Relaxed crystal structures

TlCaBr3 (Pnma), relaxed in HSEsol:
{"group": "Pnma", "cell": {"a": 8, "b": 10.894, "c": 7.472}, "sites": [["Tl", "4c", 0.0836, 0.25, 0.9704], ["Ca", "4b", 0, 0, 0.5], ["Br", "4c", 0.4737, 0.25, 0.1112], ["Br", "8d", 0.3056, 0.053, 0.6872]]}

TlMgBr3 (Pnma), relaxed in HSEsol:
{"group": "Pnma", "cell": {"a": 7.454, "b": 10.464, "c": 7.233}, "sites": [["Tl", "4c", 0.0648, 0.25, 0.9811], ["Mg", "4b", 0, 0, 0.5], ["Br", "4c", 0.4974, 0.25, 0.0681], ["Br", "8d", 0.2961, 0.0326, 0.7026]]}

TlSrBr3 (Pnma), relaxed in r2SCAN:
{"group": "Pnma", "cell": {"a": 8.413, "b": 11.343, "c": 7.716}, "sites": [["Tl", "4c", 0.0861, 0.25, 0.9672], ["Sr", "4b", 0, 0, 0.5], ["Br", "4c", 0.4568, 0.25, 0.1339], ["Br", "8d", 0.3119, 0.0632, 0.6772]]}

LiBaBr3 (Pnma), relaxed in HSEsol:
{"group": "Pnma", "cell": {"a": 7.946, "b": 10.122, "c": 7.016}, "sites": [["Ba", "4c", 0.1006, 0.25, 0.9658], ["Li", "4b", 0, 0, 0.5], ["Br", "4c", 0.4864, 0.25, 0.092], ["Br", "8d", 0.3143, 0.0475, 0.682]]}

LiBaBr3 (Pnma), relaxed in HSEsol:
{"group": "Pnma", "cell": {"a": 8.561, "b": 4.554, "c": 14.14}, "sites": [["Ba", "4c", 0.0822, 0.25, 0.1642], ["Li", "4c", 0.3881, 0.25, 0.9359], ["Br", "4c", 0.2073, 0.25, 0.7915], ["Br", "4c", 0.3342, 0.25, 0.5135], ["Br", "4c", 0.467, 0.25, 0.1122]]}

LiBaBr3 (Cmcm), relaxed in HSEsol:
{"group": "Cmcm", "cell": {"a": 4.364, "b": 12.975, "c": 9.867}, "sites": [["Li", "4a", 0, 0, 0], ["Ba", "4c", 0, 0.2534, 0.25], ["Br", "4c", 0, 0.9365, 0.25], ["Br", "8f", 0, 0.6376, 0.0554]]}

HfBr4 (P2/c), relaxed in HSEsol:
{"group": "P2/c", "cell": {"a": 6.888, "b": 8.169, "c": 6.515, "beta": 106.65}, "sites": [["Hf", "2e", 0, 0.1519, 0.25], ["Br", "4g", 0.2192, 0.104, 0.9864], ["Br", "4g", 0.7542, 0.3457, 0.0328]]}

LiBaBr3 (P63/m), relaxed in HSEsol:
{"group": "P6_3/m", "cell": {"a": 7.381, "c": 5.684}, "sites": [["Li", "2b", 0, 0, 0], ["Ba", "2c", "1/3", "2/3", 0.25], ["Br", "6h", 0.3478, 0.1075, 0.25]]}

LiBaBr3 (P-62c), relaxed in r2SCAN:
{"group": "P-62c", "cell": {"a": 7.558, "c": 11.521}, "sites": [["Ba", "2a", 0, 0, 0], ["Ba", "2c", "1/3", "2/3", 0.25], ["Li", "4f", "1/3", "2/3", 0.6194], ["Br", "6g", 0.571, 0, 0], ["Br", "6h", 0.7673, 0.683, 0.25]]}

CsCdBr3 (P63/mmc), relaxed in HSEsol:
{"group": "P6_3/mmc", "cell": {"a": 7.673, "c": 6.702}, "sites": [["Cs", "2d", "1/3", "2/3", 0.75], ["Cd", "2a", 0, 0, 0], ["Br", "6h", 0.1646, 0.3292, 0.25]]}

TlMgBr3 (P63/mmc), relaxed in r2SCAN:
{"group": "P6_3/mmc", "cell": {"a": 7.362, "c": 6.444}, "sites": [["Tl", "2d", "1/3", "2/3", 0.75], ["Mg", "2a", 0, 0, 0], ["Br", "6h", 0.1656, 0.3312, 0.25]]}

BaAgBr3 (Pnma), relaxed in HSEsol:
{"group": "Pnma", "cell": {"a": 8.297, "b": 10.258, "c": 7.065}, "sites": [["Ba", "4c", 0.1139, 0.25, 0.9505], ["Ag", "4b", 0, 0, 0.5], ["Br", "4c", 0.4709, 0.25, 0.1242], ["Br", "8d", 0.3221, 0.0558, 0.6653]]}

LuHgBr3 (Pm-3m), relaxed in r2SCAN:
{"group": "Pm-3m", "cell": {"a": 5.478}, "sites": [["Lu", "1a", 0, 0, 0], ["Hg", "1b", 0.5, 0.5, 0.5], ["Br", "3d", 0.5, 0, 0]]}

TlCaBr3 (Cmcm), relaxed in HSEsol:
{"group": "Cmcm", "cell": {"a": 4.223, "b": 13.972, "c": 10.742}, "sites": [["Ca", "4a", 0, 0, 0], ["Tl", "4c", 0, 0.2578, 0.25], ["Br", "4c", 0, 0.9315, 0.25], ["Br", "8f", 0, 0.6354, 0.049]]}
